Relaxed structures from a DFT study of the aqueous equilibrium [SbCl(OH)5]⁻ + Cl⁻ + H⁺ ⇌ [SbCl2(OH)4]⁻ + H2O

They can include metastable forms and fragments. Learned potentials proposed many of the starting structures.

A dissolved species (2 Cl, 4 H, 4 O and 1 Sb atoms, charge -1, singlet), relaxed in B3LYP-D4 in a continuum of water:
11
pbc="F F F"
Sb 0.155 0.174 0.022
Cl -1.659 1.802 0.522
Cl 1.636 2.05 -0.563
O 1.624 -1.153 -0.181
O -0.315 0.163 -1.934
O 0.754 0.279 1.932
O -1.124 -1.33 0.388
H 1.7 -1.412 -1.114
H -0.989 -0.526 -2.074
H 0.231 0.941 2.414
H -2.012 -0.989 0.587

A dissolved species (2 Cl, 4 H, 4 O and 1 Sb atoms, charge -1, singlet), relaxed in B3LYP-D4 in a continuum of water:
11
pbc="F F F"
Sb 0.081 0.049 0.003
Cl 0.402 -0.089 -2.457
Cl 0.506 2.491 -0.122
O -0.182 0.196 1.97
O 2.037 -0.278 0.278
O -0.195 -1.923 0.132
O -1.881 0.378 -0.285
H -2.079 0.449 -1.235
H -1.137 -2.131 0.016
H -0.064 1.111 2.271
H 2.512 -0.254 -0.57

A dissolved species (2 Cl, 4 H, 4 O and 1 Sb atoms, charge -1, singlet), relaxed in B3LYP-D4 in a continuum of water:
11
pbc="F F F"
Sb -0.077 -0.032 0.008
Cl -1.049 1.73 -1.449
Cl -1.062 -1.752 -1.49
O -1.75 -0.114 1.107
O 0.75 -1.416 1.173
O 0.605 1.377 1.248
O 1.593 -0.016 -1.109
H -2.375 -0.75 0.721
H 1.593 -1.719 0.798
H 0.333 2.262 0.954
H 1.439 0.428 -1.96

A dissolved species (2 Cl, 4 H, 4 O and 1 Sb atoms, charge -1, singlet), relaxed in B3LYP-D4 in a continuum of water:
11
pbc="F F F"
Sb 0.17 -0.074 -0.021
Cl 1.746 -1.791 0.672
Cl -1.588 1.585 -0.57
O -1.219 -1.533 -0.107
O -0.158 0.271 1.939
O 0.63 -0.307 -1.956
O 1.593 1.334 -0.091
H 1.673 1.746 0.786
H -2.075 -1.148 -0.361
H 0.085 -1.022 -2.325
H -0.857 0.939 2.035

A dissolved species with 12 outer waters (2 Cl, 28 H, 16 O and 1 Sb atoms, charge -1, singlet), relaxed in B3LYP-D4 in a continuum of water:
47
pbc="F F F"
Sb -0.603 1.508 -0.785
Cl -2.349 3.225 -0.869
Cl 0.981 3.118 -1.726
O 0.861 0.131 -0.761
O -1.177 0.963 -2.64
O 0.001 2.167 1.013
O -1.874 0.209 0.078
H 0.692 -0.54 -1.462
H -0.909 0.028 -2.787
H -0.499 1.712 1.718
H -2.81 0.267 -0.262
O 1.285 -1.825 1.117
H 1.154 -1.065 0.5
H 1.195 -1.407 2.008
O -2.221 -2.575 2.749
H -1.969 -2.702 1.812
H -2.045 -1.624 2.895
O 2.485 1.715 2.083
H 2.989 1.316 1.339
H 1.633 1.969 1.656
O -1.219 -2.461 0.009
H -0.333 -2.427 0.435
H -1.497 -1.512 0.016
O 3.519 0.58 -0.288
H 2.569 0.459 -0.535
H 3.812 -0.321 -0.017
O 1.049 -0.318 3.412
H 0.122 -0.039 3.25
H 1.601 0.401 3.024
O 3.973 -2.028 0.604
H 3.017 -2.05 0.864
H 4.462 -2.054 1.441
O -3.791 0.856 -3.366
H -4.091 1.733 -3.648
H -2.835 0.972 -3.131
O -4.432 0.187 -0.8
H -4.942 0.901 -0.388
H -4.319 0.465 -1.744
O -0.244 -1.717 -2.512
H -0.62 -2.191 -1.734
H 0.19 -2.386 -3.062
O -1.631 0.238 2.745
H -2.303 0.796 3.164
H -1.845 0.225 1.774
O 4.707 1.692 -2.509
H 3.974 2.129 -2.966
H 4.289 1.28 -1.713
